Relaxed structures from a DFT study of the gas-phase ligand exchange NbI5 + AlH(CH3)2 → NbHI4 + Al(CH3)2I

They can include metastable forms and fragments. Learned potentials proposed many of the starting structures.

The products' complex (1 Al, 2 C, 7 H, 5 I and 1 Nb atoms, singlet), relaxed in ωB97X-D3(BJ):
16
pbc="F F F"
Nb -2.112 -0.835 1.522
I -3.669 1.169 2.001
I -1.195 -1.367 -1.081
I -1.944 -1.75 3.982
I 0.658 -0.561 1.932
I -3.96 -2.543 0.762
Al 0.948 0.101 -0.607
C 0.498 1.977 -0.847
H 0.351 2.207 -1.916
H 1.316 2.622 -0.483
H -0.42 2.27 -0.315
C 2.507 -0.817 -1.318
H 2.529 -0.77 -2.42
H 3.443 -0.357 -0.955
H 2.525 -1.881 -1.029
H -1.477 0.536 0.772

An intermediate (1 Al, 2 C, 7 H, 5 I and 1 Nb atoms, singlet), relaxed in ωB97X-D3(BJ):
16
pbc="F F F"
Nb -1.684 1.199 1.187
I -3.112 0.211 -0.798
I -1.862 3.609 0.266
I 0.432 1.792 2.643
I -0.917 -1.543 1.658
I -3.405 0.869 3.106
Al 0.521 -0.571 -0.274
C 0.013 -1.303 -2.006
H -0.903 -1.911 -1.967
H 0.828 -1.938 -2.394
H -0.157 -0.5 -2.744
C 2.363 -0.253 0.269
H 3.032 -0.959 -0.253
H 2.687 0.767 0
H 2.521 -0.372 1.352
H -0.358 0.902 -0.044

The reactants' complex (1 Al, 2 C, 7 H, 5 I and 1 Nb atoms, singlet), relaxed in ωB97X-D3(BJ):
16
pbc="F F F"
Nb -2.216 1.423 1.608
I -2.89 1.265 -0.857
I -3.71 3.513 2.087
I -0.015 2.656 2.049
I -0.823 -0.911 1.345
I -3.491 0.129 3.489
Al 0.903 -0.208 -0.797
C 0.197 -1.516 -2.081
H -0.88 -1.373 -2.272
H 0.339 -2.556 -1.74
H 0.71 -1.423 -3.056
C 2.588 -0.532 0.159
H 2.692 -1.581 0.486
H 3.455 -0.307 -0.488
H 2.684 0.106 1.055
H 0.457 1.317 -0.989
